Relaxed surfaces of TaCNbSn (P-3m1)

Miller indices refer to the conventional cell with roughly a = 3.2 Å, c = 14.9 Å. A slab's termination, or an adsorbate's site, needn't be the most stable one. Unless it was free, the lattice is the bulk crystal's, which may come from another functional.

A (0001) slab (2 C, 2 Nb, 2 Sn and 2 Ta atoms), relaxed in r2SCAN:
8
Lattice="3.1496 0 0 -1.5748 2.7277 0 0 0 27.2311" pbc="T T F"
Sn 1.575 0.909 7.411
Nb 0 1.818 9.929
C 0 0 11.171
Ta 1.575 0.909 12.382
Ta 0 1.818 14.849
C 0 0 16.06
Nb 1.575 0.909 17.302
Sn 0 1.818 19.82

A (0001) slab with H added as an adsorbate (6 C, 1 H, 6 Nb, 6 Sn and 6 Ta atoms), relaxed in r2SCAN with the first 18 atoms held:
25
Lattice="0 5.4553 0 -4.7244 2.7277 0 0 0 27.2311" pbc="T T F"
Sn -1.575 0.909 6.161
Sn -3.15 3.637 6.161
Sn 0 3.637 6.161
Nb -3.15 1.818 8.679
Nb 0 1.818 8.679
Nb -1.575 4.546 8.679
C 0 0 9.921
C -1.575 2.728 9.921
C -3.15 5.455 9.921
Ta -1.575 0.909 11.132
Ta -3.15 3.637 11.132
Ta 0 3.637 11.132
Ta -3.15 1.818 13.599
Ta 0 1.818 13.599
Ta -1.575 4.546 13.599
C 0 0 14.81
C -1.575 2.728 14.81
C -3.15 5.455 14.81
Nb -3.14 3.631 16.059
Nb 0 3.648 16.059
Nb -1.584 6.359 16.059
Sn 0 1.818 18.315
Sn -3.15 1.818 18.567
Sn -1.575 4.546 18.567
H 0 1.818 20.018

A (0001) slab with H added as an adsorbate (6 C, 1 H, 6 Nb, 6 Sn and 6 Ta atoms), relaxed in r2SCAN with the first 18 atoms held:
25
Lattice="0 5.4553 0 -4.7244 2.7277 0 0 0 27.2311" pbc="T T F"
Sn -1.575 0.909 6.161
Sn -3.15 3.637 6.161
Sn 0 3.637 6.161
Nb -3.15 1.818 8.679
Nb 0 1.818 8.679
Nb -1.575 4.546 8.679
C 0 0 9.921
C -1.575 2.728 9.921
C -3.15 5.455 9.921
Ta -1.575 0.909 11.132
Ta -3.15 3.637 11.132
Ta 0 3.637 11.132
Ta -3.15 1.818 13.599
Ta 0 1.818 13.599
Ta -1.575 4.546 13.599
C 0 0 14.81
C -1.575 2.728 14.81
C -3.15 5.455 14.81
Nb -1.575 0.909 16.067
Nb -3.15 3.637 16.057
Nb 0 3.637 16.057
H -1.575 0.909 17.896
Sn -3.291 1.9 18.599
Sn -1.575 4.383 18.599
Sn -4.583 4.628 18.599
